Relaxed point defects in Zn2SiO4 (Pbca)

Each is one defect in a periodic cell, named by the atoms that it adds and removes. Nearby atoms may have rearranged, and its site needn't be the most stable one. Unless it was free, the lattice is the bulk crystal's, which may come from another functional.

Cu in place of one Si atom (CuO64Si15Zn32, charge +3), loosely relaxed in r2SCAN:
112
Lattice="-6.1082 0 -9.6774 -6.1082 0 9.6774 -6.1082 10.9045 0" pbc="T T T"
Si -11.326 9.588 -8.405
Zn -9.524 7.169 -7.859
O -9.781 5.309 -7.478
O -11.145 8.212 -7.516
O -11.462 10.804 -7.329
O -7.156 2.644 -6.934
Zn -8.871 1.725 -6.638
Si -6.994 4.027 -6.076
Zn -10.178 4.685 -5.69
Zn -11.216 10.141 -5.52
O -5.695 3.962 -5.067
O -8.297 4.299 -5.142
O -9.511 9.381 -4.96
O -13.101 9.788 -5.035
O -8.683 1.473 -4.661
O -10.112 6.485 -4.681
O -12.676 6.97 -4.689
O -5.154 1.062 -4.605
Zn -8.314 6.023 -4.164
Zn -7.036 0.657 -4.077
Si -3.838 1.343 -3.689
Si -9.966 1.385 -3.664
Si -11.368 6.842 -3.717
Zn -5.821 3.498 -3.187
Zn -11.858 3.714 -3.027
Zn -9.49 9.205 -2.968
O -4.053 2.753 -2.855
O -10.178 2.757 -2.781
O -11.146 8.174 -2.78
O -11.702 5.63 -2.654
O -5.548 5.573 -2.725
O -9.722 0.199 -2.57
O -3.599 0.179 -2.574
O -8.503 5.61 -2.3
O -6.687 0.166 -2.227
O -7.153 2.72 -2.073
O -14.185 8.178 -2.085
O -8.032 8.196 -2.149
Zn -8.823 3.732 -1.78
Zn -12.522 9.198 -1.815
Zn -6.506 9.367 -1.515
Si -14.416 6.845 -1.16
Si -8.276 6.841 -1.234
Si -6.943 1.363 -1.143
Zn -3.965 0.747 -0.753
Zn -11.252 6.172 -0.824
Zn -5.136 6.412 -0.832
Zn -10.093 0.715 -0.737
O -6.97 6.569 -0.302
O -9.575 6.946 -0.262
O -8.228 1.082 -0.177
O -5.629 1.518 -0.189
O -13.116 6.479 -0.249
O -15.691 7.011 -0.162
O -2.13 1.141 -0.139
O -11.732 1.527 -0.119
O -11.225 4.361 0.134
O -5.135 4.478 0.086
O -8.641 3.993 0.174
O -2.594 3.953 0.15
O -12.656 9.411 0.164
O -10.042 9.852 0.195
O -16.168 9.852 0.282
O -6.588 9.495 0.388
Zn -13.096 4.611 0.625
Zn -6.961 4.779 0.692
Zn -14.299 10.198 0.798
Zn -8.256 10.3 0.894
Si -9.953 4.133 1.122
Si -3.903 4.117 1.102
Si -11.345 9.547 1.12
Zn -9.426 7.198 1.711
Zn -11.821 1.728 1.849
Zn -5.774 1.724 1.772
O -11.136 8.167 2
O -4.123 2.774 2.052
O -10.148 2.825 2.166
O -9.794 5.35 2.212
O -11.595 10.742 2.218
O -12.827 5.173 2.474
O -6.692 5.28 2.562
Zn -12.555 7.044 2.595
O -7.162 2.711 2.733
O -14.434 10.684 2.705
O -8.668 10.704 2.733
O -14.196 8.129 2.755
O -8.12 8.152 2.777
Zn -8.779 1.635 3.012
Zn -6.441 7.161 3.014
Si -6.967 4.069 3.623
Si -14.324 9.438 3.748
Si -8.314 9.461 3.752
Zn -10.099 4.31 3.858
Zn -11.097 10.289 4.003
O -8.304 4.398 4.549
O -12.952 6.878 4.607
O -5.722 3.96 4.668
O -9.622 9.254 4.74
O -12.964 9.589 4.765
O -8.637 1.43 5.007
O -5.161 1.055 5.069
Zn -6.982 0.718 5.661
Cu -12.197 8.02 5.735
Zn -7.9 5.874 5.754
O -11.369 6.313 5.891
Zn -9.49 9.21 6.746
O -11.228 8.435 7.219
O -8.708 5.65 7.43
O -6.725 0.252 7.51
O -7.139 2.815 7.681
Zn -8.89 3.729 7.899
Si -6.945 1.459 8.599

Cu in place of one Si atom (CuO64Si15Zn32, charge -2, atomic moments summing to 1 μB), relaxed in r2SCAN:
112
Lattice="-6.1082 0 -9.6774 -6.1082 0 9.6774 -6.1082 10.9045 0" pbc="T T T"
Si -11.429 9.541 -8.511
Zn -9.512 7.177 -7.925
O -11.207 8.172 -7.62
O -9.762 5.311 -7.437
O -11.66 10.743 -7.423
O -7.151 2.705 -6.894
Zn -8.851 1.747 -6.605
Si -6.95 4.08 -5.998
Zn -10.087 4.778 -5.598
Zn -11.301 10.184 -5.602
O -8.242 4.381 -5.058
O -9.633 9.392 -5.065
O -5.669 3.921 -5
O -13.144 9.845 -4.995
O -12.645 6.893 -4.656
O -5.215 1.055 -4.64
O -8.735 1.5 -4.631
O -10.049 6.551 -4.623
Zn -7.067 0.74 -4.051
Zn -8.151 6.231 -4.085
Si -3.917 1.3 -3.686
Si -10.046 1.362 -3.666
Si -11.35 6.791 -3.674
Zn -9.487 9.11 -3.097
Zn -11.962 3.747 -3.011
Zn -5.74 3.723 -2.982
O -11.193 8.165 -2.776
O -4.114 2.573 -2.69
O -10.246 2.72 -2.75
O -9.824 0.143 -2.601
O -3.681 0.06 -2.647
O -11.473 5.58 -2.587
O -4.73 5.258 -2.524
O -8.451 5.624 -2.252
O -6.695 0.178 -2.232
O -7.172 2.716 -2.111
O -8.173 8.204 -2.029
O -14.229 8.271 -2.018
Zn -8.844 3.761 -1.86
Zn -12.528 9.211 -1.818
Zn -6.507 9.235 -1.766
Si -6.984 1.379 -1.161
Si -14.299 6.867 -1.16
Si -8.297 6.83 -1.128
Zn -5.11 6.389 -0.997
Zn -10.176 0.715 -0.774
Zn -4.034 0.723 -0.838
Zn -11.185 6.174 -0.738
O -8.297 1.064 -0.254
O -6.931 6.55 -0.28
O -2.213 1.102 -0.2
O -11.837 1.507 -0.191
O -5.688 1.497 -0.181
O -13.015 6.595 -0.184
O -15.6 6.884 -0.182
O -9.546 6.876 -0.106
O -8.662 3.935 0.12
O -2.609 4.021 0.135
O -11.283 4.327 0.172
O -5.207 4.382 0.238
O -12.682 9.444 0.171
O -6.641 9.457 0.226
O -16.244 9.844 0.226
O -10.102 9.848 0.194
Zn -13.14 4.757 0.711
Zn -7.022 4.817 0.73
Zn -14.368 10.179 0.742
Zn -8.292 10.222 0.818
Si -9.973 4.016 1.088
Si -3.9 4.12 1.135
Si -11.377 9.531 1.147
Zn -11.915 1.712 1.784
Zn -5.74 1.735 1.782
O -10.179 2.625 1.961
O -4.064 2.747 2.061
O -11.202 8.183 2.073
O -9.724 5.143 2.217
O -11.605 10.751 2.224
Zn -9.629 7.05 2.422
O -12.8 5.259 2.573
O -6.755 5.291 2.623
O -14.71 10.769 2.57
O -14.255 8.242 2.651
O -8.606 10.759 2.675
O -7.112 2.7 2.776
O -8.11 8.22 2.827
Zn -8.815 1.732 3.025
Zn -12.601 7.167 3.024
Zn -6.447 7.168 3.056
Si -14.444 9.55 3.632
Si -6.939 4.062 3.692
Si -8.341 9.554 3.759
Zn -10.089 4.616 4.083
Zn -11.295 10.175 4.06
O -9.905 6.531 4.516
O -13.164 9.892 4.573
O -5.63 3.972 4.667
O -8.225 4.262 4.662
O -9.648 9.421 4.734
O -12.79 7.147 4.908
O -5.218 1.079 5.048
O -8.744 1.459 4.996
Zn -8.296 6.181 5.51
Zn -7.072 0.724 5.6
Cu -11.275 6.717 5.918
Zn -9.679 9.096 6.751
O -6.793 0.209 7.448
O -8.211 5.694 7.384
O -11.214 8.09 7.361
O -7.255 2.786 7.611
Zn -9.058 3.97 7.785
Si -7.048 1.431 8.516

Cu in place of one Si atom (CuO64Si15Zn32, charge +2, atomic moments summing to 0.9 μB), loosely relaxed in r2SCAN:
112
Lattice="-6.1082 0 -9.6774 -6.1082 0 9.6774 -6.1082 10.9045 0" pbc="T T T"
Si -11.333 9.591 -8.41
Zn -9.538 7.177 -7.881
O -9.791 5.316 -7.478
O -11.165 8.218 -7.519
O -11.466 10.809 -7.334
O -7.161 2.642 -6.93
Zn -8.881 1.735 -6.635
Si -6.998 4.029 -6.07
Zn -10.177 4.702 -5.684
Zn -11.208 10.132 -5.53
O -5.702 3.94 -5.061
O -8.305 4.296 -5.142
O -9.501 9.367 -4.986
O -13.097 9.79 -5.038
O -8.687 1.472 -4.659
O -10.117 6.488 -4.677
O -12.687 6.965 -4.688
O -5.148 1.05 -4.61
Zn -8.297 6.032 -4.155
Zn -7.033 0.665 -4.081
Si -3.842 1.338 -3.685
Si -9.97 1.378 -3.662
Si -11.374 6.84 -3.721
Zn -5.816 3.537 -3.156
Zn -11.864 3.72 -3.029
Zn -9.485 9.194 -3
O -4.057 2.74 -2.842
O -10.185 2.757 -2.788
O -11.155 8.181 -2.794
O -5.443 5.543 -2.711
O -11.699 5.634 -2.65
O -9.715 0.2 -2.565
O -3.606 0.164 -2.579
O -8.507 5.608 -2.291
O -6.687 0.17 -2.231
O -7.155 2.722 -2.062
O -14.183 8.172 -2.087
O -8.053 8.2 -2.136
Zn -8.827 3.733 -1.78
Zn -12.526 9.2 -1.818
Zn -6.51 9.359 -1.535
Si -14.409 6.841 -1.158
Si -8.282 6.84 -1.229
Si -6.944 1.361 -1.14
Zn -5.138 6.439 -0.894
Zn -3.963 0.731 -0.756
Zn -11.251 6.174 -0.821
Zn -10.086 0.705 -0.73
O -6.972 6.575 -0.302
O -8.223 1.076 -0.17
O -5.626 1.512 -0.19
O -13.11 6.484 -0.244
O -9.579 6.943 -0.25
O -15.692 7.001 -0.176
O -2.13 1.144 -0.142
O -11.731 1.525 -0.122
O -11.225 4.361 0.138
O -5.14 4.477 0.084
O -8.643 3.995 0.181
O -2.596 3.961 0.156
O -12.648 9.427 0.156
O -10.038 9.848 0.205
O -16.162 9.851 0.293
O -6.588 9.506 0.376
Zn -13.098 4.62 0.633
Zn -6.958 4.79 0.684
Zn -14.292 10.186 0.83
Zn -8.253 10.301 0.897
Si -9.955 4.137 1.128
Si -3.911 4.126 1.101
Si -11.346 9.545 1.124
Zn -9.448 7.21 1.719
Zn -11.826 1.735 1.846
Zn -5.778 1.721 1.77
O -4.128 2.778 2.049
O -11.154 8.166 2.005
O -10.153 2.828 2.168
O -9.796 5.356 2.216
O -11.588 10.742 2.223
O -12.82 5.169 2.478
O -6.707 5.287 2.561
Zn -12.596 7.061 2.639
O -14.213 8.198 2.635
O -7.16 2.717 2.736
O -14.419 10.723 2.726
O -8.663 10.714 2.737
O -8.128 8.159 2.779
Zn -8.784 1.653 3.029
Zn -6.45 7.162 3.014
Si -6.973 4.076 3.621
Si -14.312 9.429 3.716
Si -8.316 9.47 3.755
Zn -10.12 4.338 3.867
Zn -11.111 10.259 4.012
O -8.315 4.398 4.544
O -12.99 6.894 4.583
O -5.729 3.968 4.666
O -9.615 9.256 4.749
O -12.961 9.548 4.752
O -8.634 1.435 5.023
O -5.164 1.041 5.071
Zn -6.989 0.673 5.648
Zn -7.925 5.883 5.742
Cu -12.138 7.928 5.739
O -11.212 6.282 5.892
Zn -9.514 9.199 6.767
O -11.228 8.41 7.252
O -8.674 5.638 7.435
O -6.725 0.257 7.504
O -7.135 2.824 7.691
Zn -8.893 3.727 7.907
Si -6.945 1.459 8.594

Cu in place of one Si atom (CuO128Si31Zn64, atomic moments summing to 2.8 μB), relaxed in r2SCAN:
224
Lattice="0 10.9045 -9.6774 0 -10.9045 -9.6774 -12.2164 0 -9.6774" pbc="T T T"
O -11.622 -0.139 -26.781
Zn -11.285 -0.703 -24.952
O -9.624 -1.487 -24.367
O -11.749 3.968 -24.386
O -11.311 1.077 -23.962
O -8.702 1.474 -24.018
Zn -7.051 0.689 -23.406
Si -11.374 -4.088 -23.04
Si -9.999 1.353 -23.037
Zn -9.495 -1.739 -22.397
Zn -11.887 3.669 -22.422
O -11.179 -2.737 -22.114
O -10.19 2.706 -22.114
O -11.622 -5.303 -21.971
O -9.752 0.141 -21.966
O -3.653 0.146 -21.973
O -11.687 5.498 -21.896
O -6.704 0.152 -21.572
O -8.124 -2.736 -21.428
O -7.15 2.722 -21.433
Zn -6.447 -1.729 -21.139
Zn -8.838 3.729 -21.135
Si -8.318 -4.087 -20.503
Si -6.954 1.372 -20.506
Zn -11.269 6.278 -20.176
Zn -11.26 -4.756 -20.144
Zn -10.104 0.704 -20.138
Zn -4.008 0.699 -20.145
O -7.013 -4.372 -19.571
O -8.254 1.086 -19.567
O -2.158 1.096 -19.572
O -11.766 -9.41 -19.527
O -9.617 -3.965 -19.524
O -11.759 1.494 -19.54
O -5.652 1.493 -19.53
O -9.587 6.94 -19.508
O -8.685 -6.945 -19.181
O -11.287 -6.537 -19.151
O -6.582 -1.482 -19.167
O -8.687 3.973 -19.171
O -11.281 4.415 -19.151
O -10.074 -1.071 -19.141
O -3.981 -1.069 -19.131
O -5.187 4.373 -19.138
Zn -7.034 -6.148 -18.578
Zn -8.228 -0.683 -18.558
Zn -2.137 -0.671 -18.558
Zn -7.038 4.766 -18.575
Si -9.989 -6.824 -18.209
Si -11.376 -1.354 -18.207
Si -5.28 -1.359 -18.192
Si -9.998 4.107 -18.206
Si -3.888 4.09 -18.199
Si -11.386 9.554 -18.18
Zn -11.878 -9.17 -17.555
Zn -3.393 -3.711 -17.564
Zn -11.876 1.742 -17.57
Zn -5.769 1.735 -17.559
Zn -9.498 -3.726 -17.545
Zn -9.5 7.189 -17.545
O -10.188 -8.175 -17.283
O -11.182 -2.715 -17.295
O -5.08 -2.715 -17.274
O -10.197 2.744 -17.288
O -4.086 2.739 -17.274
O -11.184 8.196 -17.266
O -9.744 -5.614 -17.138
O -3.641 -5.594 -17.132
O -11.622 -0.143 -17.133
O -5.529 -0.147 -17.119
O -9.744 5.307 -17.12
O -3.641 5.308 -17.132
O -6.698 -5.606 -16.74
O -8.594 -0.156 -16.721
O -2.475 -0.144 -16.724
O -6.695 5.301 -16.737
O -7.132 -8.178 -16.601
O -8.136 -2.717 -16.576
O -2.027 -2.715 -16.585
O -7.143 2.732 -16.592
O -1.036 2.738 -16.597
O -8.125 8.188 -16.588
Zn -8.818 -9.176 -16.311
Zn -6.448 -3.72 -16.309
Zn -0.342 -3.718 -16.311
Zn -8.831 1.738 -16.312
Zn -2.719 1.739 -16.298
Zn -6.448 7.183 -16.304
Si -6.93 -6.829 -15.675
Si -2.226 -1.365 -15.661
Si -6.947 4.085 -15.67
Si -0.838 4.094 -15.68
Si -8.322 9.541 -15.667
Si -8.341 -1.369 -15.647
Zn -10.08 -6.181 -15.303
Zn -3.982 -6.142 -15.299
Zn -11.276 -0.678 -15.3
Zn -5.185 -0.693 -15.282
Zn -10.096 4.753 -15.296
Zn -4 4.752 -15.304
O -5.627 -6.947 -14.702
O -8.228 -6.568 -14.726
O -2.132 -6.531 -14.739
O -9.643 -1.489 -14.664
O -3.529 -1.486 -14.687
O -7.035 -1.08 -14.719
O -0.925 -1.083 -14.723
O -11.75 3.97 -14.699
O -5.646 3.961 -14.693
O -8.246 4.369 -14.729
O -2.142 4.368 -14.743
O -7.019 9.824 -14.733
O -9.953 -4.372 -14.459
O -5.2 -9.825 -14.296
O -3.951 -4.37 -14.297
O -6.551 -3.97 -14.341
O -0.458 -3.964 -14.339
O -11.313 1.086 -14.289
O -5.205 1.082 -14.287
O -8.708 1.493 -14.338
O -2.598 1.488 -14.331
O -10.073 6.532 -14.299
O -3.987 6.526 -14.304
O -6.583 6.94 -14.334
Zn -8.188 -4.778 -13.735
Zn -2.104 -4.76 -13.736
Zn -7.063 0.699 -13.725
Zn -0.952 0.69 -13.724
Zn -8.228 6.143 -13.731
Zn -2.142 6.134 -13.732
Si -3.899 -9.54 -13.361
Cu -11.387 -4.057 -13.4
Si -5.253 -4.089 -13.362
Si -10.006 1.371 -13.359
Si -3.9 1.366 -13.355
Si -5.281 6.818 -13.361
Zn -5.775 -7.191 -12.729
Zn -9.525 -1.729 -12.679
Zn -3.388 -1.732 -12.717
Zn -11.882 3.722 -12.73
Zn -5.772 3.719 -12.722
Zn -3.396 9.171 -12.739
O -4.093 -8.19 -12.434
O -5.065 -2.74 -12.433
O -10.2 2.726 -12.439
O -4.09 2.72 -12.432
O -5.08 8.172 -12.441
O -5.506 -5.31 -12.301
O -3.649 0.149 -12.288
O -9.755 0.165 -12.283
O -5.522 5.602 -12.291
O -11.119 -2.726 -12.127
O -8.577 -5.294 -11.908
O -2.454 -5.304 -11.902
O -0.595 0.136 -11.898
O -6.701 0.151 -11.898
O -8.569 5.604 -11.896
O -2.468 5.607 -11.9
O -1.037 -8.174 -11.751
O -8.113 -2.733 -11.76
O -2.015 -2.738 -11.756
O -7.144 2.717 -11.757
O -1.053 2.693 -11.773
O -2.031 8.181 -11.759
Zn -2.725 -7.183 -11.472
Zn -6.441 -1.73 -11.473
Zn -0.334 -1.739 -11.468
Zn -8.825 3.72 -11.474
Zn -2.717 3.72 -11.463
Zn -0.371 9.199 -11.423
Si -0.852 -9.526 -10.825
Si -8.308 -4.082 -10.833
Si -2.205 -4.09 -10.832
Si -6.951 1.366 -10.83
Si -0.846 1.353 -10.833
Si -2.218 6.828 -10.835
Zn -5.153 -4.763 -10.471
Zn -10.11 0.71 -10.452
Zn -4 0.693 -10.457
Zn -5.161 6.149 -10.463
O -6.998 -4.376 -9.912
O -0.901 -4.375 -9.897
O -3.508 -3.968 -9.859
O -8.253 1.082 -9.894
O -2.147 1.077 -9.895
O -5.648 1.49 -9.857
O -0.914 6.559 -9.899
O -3.517 6.948 -9.857
O -2.588 -6.938 -9.5
O -6.579 -1.482 -9.499
O -0.464 -1.48 -9.5
O -3.974 -1.083 -9.46
O -2.573 3.978 -9.497
O -5.181 4.376 -9.464
O -0.486 9.44 -9.458
O -10.093 -1.063 -9.449
Zn -0.923 -6.167 -8.924
Zn -8.234 -0.696 -8.901
Zn -2.122 -0.696 -8.894
Zn -0.906 4.771 -8.925
Si -5.277 -1.363 -8.524
Si -3.879 4.096 -8.526
Zn -3.409 -3.713 -7.893
Zn -5.759 1.735 -7.89
O -5.085 -2.715 -7.6
O -4.078 2.741 -7.605
O -5.516 -0.147 -7.455
O -0.59 -5.606 -7.086
O -8.568 -0.153 -7.063
O -2.464 -0.13 -7.064
O -0.59 5.307 -7.073
O -2.032 -2.683 -6.966
O -1.027 2.736 -6.917
Zn -0.367 -3.713 -6.722
Zn -2.711 1.749 -6.627
Si -2.215 -1.351 -6.004
Si -0.832 4.093 -6.002
Zn -5.168 -0.69 -5.624
O -0.914 -1.068 -5.066
O -3.517 -1.49 -5.03
O -0.615 -3.899 -4.783
O -2.597 1.491 -4.657
Zn -0.95 0.698 -4.052
O -0.612 0.162 -2.217

Li in place of one Zn atom (LiO64Si16Zn31, charge +1), loosely relaxed in r2SCAN:
112
Lattice="-6.1082 0 -9.6774 -6.1082 0 9.6774 -6.1082 10.9045 0" pbc="T T T"
Si -11.415 9.509 -8.523
Zn -9.506 7.182 -7.835
O -11.194 8.188 -7.568
O -11.673 10.753 -7.482
O -9.751 5.287 -7.421
O -7.099 2.707 -6.858
Zn -8.786 1.708 -6.593
Si -6.976 4.087 -5.982
Zn -10.182 4.694 -5.635
Zn -11.29 10.252 -5.65
O -8.311 4.368 -5.103
O -9.643 9.465 -5.044
O -13.124 9.829 -5.043
O -5.722 4.046 -4.918
O -10.198 6.562 -4.734
O -5.203 1.132 -4.625
O -8.69 1.491 -4.621
O -12.771 6.937 -4.62
Zn -8.346 6.203 -4.291
Zn -7.042 0.682 -4.043
Si -10.009 1.364 -3.67
Si -3.896 1.427 -3.694
Si -11.43 6.826 -3.697
Zn -9.563 9.254 -3.095
Zn -5.847 3.649 -3.029
Zn -11.911 3.733 -3.028
O -10.233 2.717 -2.754
O -4.104 2.795 -2.778
O -11.177 8.162 -2.753
O -9.764 0.153 -2.598
O -3.659 0.219 -2.613
O -11.608 5.609 -2.62
O -8.711 5.571 -2.447
O -5.909 5.794 -2.35
O -8.142 8.198 -2.271
O -6.7 0.169 -2.201
O -14.207 8.161 -2.076
O -7.167 2.746 -1.986
Zn -8.878 3.72 -1.792
Zn -12.549 9.181 -1.783
Zn -6.494 9.243 -1.766
Si -8.285 6.787 -1.486
Si -6.97 1.355 -1.106
O -6.627 6.383 -1.121
Si -14.361 6.841 -1.087
Zn -10.14 0.702 -0.771
Zn -4.017 0.692 -0.763
Zn -11.123 6.177 -0.81
Li -4.799 5.976 -0.645
O -12.98 6.557 -0.254
O -8.285 1.076 -0.194
O -2.162 1.073 -0.198
O -11.778 1.515 -0.167
O -9.283 6.858 -0.22
O -5.67 1.472 -0.125
O -15.589 6.978 -0.07
O -8.629 4.035 0.18
O -5.093 4.309 0.209
O -11.206 4.417 0.179
O -6.634 9.313 0.203
O -12.696 9.426 0.19
O -16.242 9.825 0.202
O -10.088 9.797 0.194
O -2.5 3.939 0.252
Zn -13.066 4.804 0.748
Zn -6.874 4.342 0.835
Zn -14.381 10.17 0.761
Zn -8.245 10.213 0.805
Si -11.38 9.512 1.15
Si -9.944 4.126 1.164
Si -3.824 4.06 1.196
Zn -11.852 1.749 1.796
Zn -9.425 7.184 1.757
Zn -5.708 1.669 1.871
O -11.152 8.12 2.008
O -4.052 2.713 2.131
O -10.163 2.765 2.067
O -9.765 5.334 2.253
O -11.599 10.693 2.261
O -12.778 5.286 2.622
O -6.715 5.317 2.563
O -8.598 10.731 2.644
O -14.661 10.762 2.596
O -7.143 2.795 2.671
O -14.225 8.184 2.806
O -8.107 8.176 2.773
Zn -8.804 1.732 3.023
Zn -12.545 7.18 2.994
Zn -6.427 7.174 3.096
Si -6.994 4.129 3.663
Si -8.32 9.516 3.707
Si -14.425 9.562 3.686
Zn -10.167 4.773 4.076
Zn -11.264 10.18 4.111
O -8.302 4.411 4.584
O -13.139 9.856 4.64
O -5.723 3.956 4.667
O -9.619 9.344 4.687
O -5.187 1.075 5.049
O -8.699 1.538 5.006
O -12.739 6.983 5.015
O -10.216 6.356 5.36
Zn -7.05 0.729 5.62
Zn -8.266 6.105 5.721
Si -11.521 6.957 6.073
Zn -9.47 9.18 6.68
O -11.239 8.299 6.911
O -6.723 0.192 7.462
O -7.174 2.741 7.618
O -8.591 5.6 7.556
Zn -8.843 3.721 7.968
Si -6.976 1.394 8.542

Li in place of one Zn atom (LiO64Si16Zn31, charge +3, atomic moments summing to 1.8 μB), loosely relaxed in r2SCAN:
112
Lattice="-6.1082 0 -9.6774 -6.1082 0 9.6774 -6.1082 10.9045 0" pbc="T T T"
Si -11.416 9.581 -8.48
Zn -9.658 7.168 -7.823
O -11.269 8.218 -7.56
O -9.771 5.295 -7.41
O -11.607 10.788 -7.41
Li -5.4 1.684 -6.765
Zn -10.093 4.829 -5.564
Zn -11.233 10.071 -5.641
Si -6.854 5.059 -5.535
O -5.688 4.041 -5.045
O -9.569 9.377 -5.022
O -13.074 9.831 -5.05
O -8.271 4.595 -4.947
O -5.141 1.122 -4.764
O -8.661 1.531 -4.582
O -10.192 6.624 -4.601
O -12.782 6.972 -4.604
Zn -6.982 0.707 -4.084
Si -3.858 1.373 -3.76
Zn -8.443 6.389 -3.829
Si -9.991 1.321 -3.638
Si -11.481 6.865 -3.634
Zn -11.858 3.745 -3.035
Zn -5.788 3.684 -3.038
Zn -9.55 9.182 -3.03
O -4.079 2.724 -2.836
O -3.687 0.158 -2.679
O -10.255 2.623 -2.655
O -11.236 8.208 -2.718
O -9.796 0.061 -2.615
O -11.682 5.631 -2.567
O -5.473 5.548 -2.544
O -6.701 0.18 -2.244
O -7.172 2.733 -2.074
O -8.66 5.569 -2.1
O -8.155 8.074 -2.149
O -14.272 8.196 -1.959
Zn -6.499 9.142 -1.813
Zn -12.599 9.216 -1.782
Zn -8.859 3.683 -1.731
Si -6.956 1.384 -1.167
Si -8.363 6.806 -1.074
Si -14.45 6.837 -1.048
Zn -4.045 0.702 -0.858
Zn -10.017 0.594 -0.799
Zn -11.268 6.117 -0.751
Zn -5.202 6.124 -0.716
O -2.194 1.088 -0.315
O -11.814 1.442 -0.288
O -8.24 1.073 -0.205
O -5.652 1.506 -0.201
O -7.046 6.553 -0.159
O -15.78 6.952 -0.118
O -9.669 7.002 -0.123
O -13.144 6.567 -0.044
O -6.562 9.511 0.147
O -2.608 3.939 0.213
O -12.644 9.459 0.214
O -10.021 9.885 0.175
O -8.698 3.927 0.252
O -11.271 4.351 0.28
O -5.208 4.355 0.267
O -16.183 9.845 0.288
Zn -13.126 4.51 0.82
Zn -7.057 4.75 0.833
Zn -14.316 10.203 0.81
Zn -8.201 10.313 0.826
O -12.137 2.06 0.856
Si -11.302 9.645 1.133
Si -3.903 4.084 1.202
Si -9.966 4.11 1.255
Zn -5.808 1.77 1.731
Zn -9.495 7.242 1.85
Zn -12.778 7.234 1.891
O -4.099 2.728 2.112
O -11.161 8.29 2.067
O -11.499 10.835 2.237
O -10.123 2.875 2.34
O -9.747 5.385 2.252
O -12.863 5.39 2.567
O -14.573 10.754 2.639
O -6.695 5.304 2.665
O -14.289 8.178 2.665
O -8.094 8.251 2.718
O -8.548 10.807 2.673
O -7.091 2.744 2.78
Zn -8.735 1.72 3.027
Zn -6.501 7.172 3.096
Zn -3.278 1.517 3.287
Si -6.905 4.077 3.728
Si -14.387 9.484 3.665
Si -8.274 9.551 3.698
Zn -10.03 4.629 4.04
Zn -11.26 9.961 4.001
O -13.076 9.699 4.607
O -5.597 3.955 4.693
O -8.207 4.327 4.676
O -9.563 9.378 4.677
O -5.076 1.028 4.954
O -8.625 1.456 4.997
O -12.701 6.53 4.988
O -10.074 6.444 5.071
Zn -6.943 0.646 5.458
Zn -8.256 6.084 5.692
Si -11.367 6.706 6.008
Zn -9.53 9.073 6.628
O -11.302 8.147 6.779
O -6.69 0.15 7.358
O -7.18 2.773 7.572
O -8.518 5.618 7.561
Zn -8.899 3.749 7.896
Si -7.116 1.356 8.333

Li in place of one Zn atom (LiO64Si16Zn31, charge +2, atomic moments summing to 0.9 μB), loosely relaxed in r2SCAN:
112
Lattice="-6.1082 0 -9.6774 -6.1082 0 9.6774 -6.1082 10.9045 0" pbc="T T T"
Si -11.417 9.59 -8.489
Zn -9.664 7.175 -7.833
O -11.273 8.211 -7.58
O -9.762 5.296 -7.412
O -11.603 10.791 -7.427
Li -5.371 1.68 -6.851
Zn -11.244 10.08 -5.661
Zn -10.089 4.838 -5.567
Si -6.847 5.057 -5.536
O -5.688 4.04 -5.04
O -9.576 9.372 -5.031
O -13.083 9.828 -5.029
O -8.267 4.599 -4.949
O -5.142 1.128 -4.772
O -8.664 1.538 -4.568
O -10.185 6.626 -4.592
O -12.773 6.969 -4.601
Zn -6.977 0.708 -4.093
Si -3.861 1.367 -3.766
Zn -8.434 6.385 -3.827
Si -9.992 1.322 -3.624
Si -11.477 6.864 -3.629
Zn -11.86 3.747 -3.036
Zn -5.79 3.681 -3.043
Zn -9.547 9.171 -3.047
O -4.082 2.716 -2.835
O -3.704 0.145 -2.691
O -11.236 8.208 -2.714
O -9.802 0.067 -2.598
O -10.258 2.628 -2.645
O -11.672 5.631 -2.56
O -5.474 5.548 -2.545
O -6.711 0.184 -2.244
O -8.149 8.073 -2.155
O -7.176 2.738 -2.07
O -8.653 5.566 -2.098
O -14.27 8.186 -1.963
Zn -6.491 9.146 -1.798
Zn -12.604 9.219 -1.787
Zn -8.865 3.682 -1.709
Si -6.971 1.385 -1.165
Si -14.44 6.825 -1.052
Si -8.359 6.808 -1.075
Zn -4.066 0.691 -0.871
Zn -10.046 0.6 -0.77
Zn -11.259 6.113 -0.739
Zn -5.197 6.122 -0.72
O -2.218 1.086 -0.338
O -11.845 1.477 -0.262
O -8.254 1.082 -0.204
O -5.663 1.506 -0.202
O -7.04 6.56 -0.162
O -15.768 6.928 -0.123
O -9.664 7.007 -0.127
O -13.134 6.562 -0.049
O -6.58 9.522 0.148
O -2.601 3.944 0.209
O -12.652 9.457 0.208
O -16.2 9.817 0.249
O -10.028 9.888 0.18
O -8.68 3.937 0.264
O -11.251 4.346 0.281
O -5.198 4.352 0.265
Zn -13.104 4.462 0.822
Zn -7.043 4.762 0.843
Zn -14.339 10.193 0.796
Zn -8.207 10.329 0.833
O -12.229 2.121 0.863
Si -11.312 9.646 1.131
Si -3.893 4.086 1.201
Si -9.949 4.105 1.273
Zn -5.806 1.774 1.727
Zn -12.78 7.218 1.882
Zn -9.497 7.249 1.855
O -4.087 2.728 2.108
O -11.172 8.288 2.063
O -11.506 10.835 2.237
O -9.749 5.395 2.253
O -10.094 2.882 2.352
O -12.86 5.372 2.562
O -14.578 10.74 2.631
O -6.677 5.307 2.672
O -14.287 8.158 2.673
O -8.099 8.255 2.732
O -8.55 10.814 2.686
O -7.071 2.746 2.792
Zn -8.715 1.712 3.031
Zn -6.501 7.183 3.096
Zn -3.282 1.52 3.301
Si -6.894 4.082 3.733
Si -14.392 9.478 3.657
Si -8.275 9.557 3.711
Zn -10.016 4.603 4.033
Zn -11.266 9.96 3.999
O -13.082 9.696 4.607
O -5.583 3.96 4.699
O -8.193 4.325 4.685
O -9.573 9.39 4.684
O -5.075 1.033 4.964
O -8.622 1.449 5.006
O -12.696 6.531 4.983
O -10.071 6.448 5.076
Zn -6.944 0.641 5.464
Zn -8.256 6.085 5.682
Si -11.36 6.706 6.006
Zn -9.534 9.08 6.634
O -11.305 8.146 6.783
O -6.677 0.156 7.366
O -7.183 2.772 7.564
O -8.505 5.608 7.554
Zn -8.9 3.743 7.891
Si -7.117 1.361 8.34
